Relaxed crystal structures

Pr10Sb3Te3 (P-62m), relaxed in r2SCAN+rVV10:
{"group": "P-62m", "cell": {"a": 9.403, "c": 6.467}, "sites": [["Pr", "3f", 0.2552, 0, 0], ["Pr", "3g", 0.7447, 0, 0.5], ["Pr", "4h", "1/3", "2/3", 0.2477], ["Sb", "3f", 0.6158, 0, 0], ["Te", "3g", 0.3834, 0, 0.5]]}

InSb2Te4 (R-3m), relaxed in r2SCAN+rVV10:
{"group": "R-3m", "cell": {"a": 4.297, "c": 41.884}, "sites": [["In", "3a", 0, 0, 0], ["Sb", "6c", 0, 0, 0.4242], ["Te", "6c", 0, 0, 0.1317], ["Te", "6c", 0, 0, 0.2898]]}

Ho4Sb3Te (Pmmm), relaxed in r2SCAN+rVV10:
{"group": "Pmmm", "cell": {"a": 4.337, "b": 6.123, "c": 8.662}, "sites": [["Ho", "1a", 0, 0, 0], ["Ho", "1c", 0, 0, 0.5], ["Ho", "2t", 0.5, 0.5, 0.2417], ["Sb", "1e", 0, 0.5, 0], ["Sb", "2s", 0.5, 0, 0.2517], ["Te", "1g", 0, 0.5, 0.5]]}

Ni4Sb3Te5 (R3), relaxed in r2SCAN+rVV10:
{"group": "R3", "cell": {"a": 8.938, "c": 11}, "sites": [["Ni", "3a", 0, 0, 0], ["Ni", "9b", -0.0001, 0.4993, 1.001], ["Sb", "9b", 0.0908, 0.4134, 0.5445], ["Te", "3a", 0, 0, 0.367], ["Te", "3a", 0, 0, 0.6368], ["Te", "9b", 0.0075, 0.7543, 0.1243]]}

Ni5SbTe2 (I4/mmm), relaxed in r2SCAN+rVV10:
{"group": "I4/mmm", "cell": {"a": 3.774, "c": 18.962}, "sites": [["Ni", "2a", 0, 0, 0], ["Ni", "8g", 0, 0.5, 0.092], ["Sb", "2b", 0, 0, 0.5], ["Te", "4e", 0, 0, 0.1773]]}

Ho4Sb3Te (Pm-3m), relaxed in r2SCAN+rVV10:
{"group": "Pm-3m", "cell": {"a": 6.127}, "sites": [["Te", "1a", 0, 0, 0], ["Sb", "3c", 0, 0.5, 0.5], ["Ho", "1b", 0.5, 0.5, 0.5], ["Ho", "3d", 0.5, 0, 0]]}
